Relaxed crystal structures

Be(N3)2 (I-42d), relaxed in r2SCAN:
{"group": "I-42d", "cell": {"a": 9.195, "c": 9.163}, "sites": [["Be", "4a", 0, 0, 0], ["N", "8d", 0.0803, 0.25, 0.125], ["N", "16e", 0.0849, 0.125, 0.1062]]}

Mg(N3)2 (I41/amd), relaxed in r2SCAN:
{"group": "I4_1/amd", "origin": 2, "cell": {"a": 10.451, "c": 14.252}, "sites": [["Mg", "4a", 0, 0.75, 0.125], ["N", "8c", 0, 0, 0], ["N", "16h", 0, 0.0932, 0.9558]]}

Mg(N3)2 (P-4n2), relaxed in r2SCAN:
{"group": "P-4n2", "cell": {"a": 7.916, "c": 4.055}, "sites": [["Mg", "2a", 0, 0, 0], ["N", "4f", 0.3121, 0.1879, 0.25], ["N", "8i", 0.2105, 0.0818, 0.236]]}

Ca(N3)2 (Fd-3m), relaxed in r2SCAN:
{"group": "Fd-3m", "origin": 2, "cell": {"a": 15.998}, "sites": [["Ca", "8a", 0.125, 0.125, 0.125], ["N", "16c", 0, 0, 0], ["N", "32e", 0.042, 0.042, 0.042]]}

Sr(N3)2 (Fd-3m), relaxed in r2SCAN:
{"group": "Fd-3m", "origin": 2, "cell": {"a": 16.769}, "sites": [["Sr", "8a", 0.125, 0.125, 0.125], ["N", "16c", 0, 0, 0], ["N", "32e", 0.0402, 0.0402, 0.0402]]}

Mg(N3)2 (Ama2), relaxed in r2SCAN:
{"group": "Ama2", "cell": {"a": 9.897, "b": 5.71, "c": 9.918}, "sites": [["Mg", "4b", 0.25, 0.3201, 0], ["N", "4a", 0, 0, 0.9478], ["N", "8c", 0.0819, 0.1456, 0.9459], ["N", "4b", 0.25, 0.3374, 0.2039], ["N", "4b", 0.25, 0.2308, 0.3038], ["N", "4b", 0.25, 1.1345, 0.4073]]}

Mg(N3)2 (Fd-3m), relaxed in r2SCAN:
{"group": "Fd-3m", "origin": 2, "cell": {"a": 14.61}, "sites": [["Mg", "8a", 0.125, 0.125, 0.125], ["N", "16c", 0, 0, 0], ["N", "32e", 0.0458, 0.0458, 0.0458]]}

Mg(N3)2 (Ama2), relaxed in r2SCAN:
{"group": "Ama2", "cell": {"a": 9.771, "b": 9.714, "c": 5.895}, "sites": [["Mg", "4b", 0.25, 0.1647, 0], ["N", "4a", 0, 0, 0.8505], ["N", "8c", 0.0813, 0.0875, 0.8464], ["N", "4b", 0.25, 0.0824, 0.3172], ["N", "4b", 0.25, 0.9752, 0.4052], ["N", "4b", 0.25, 0.8709, 0.5023]]}
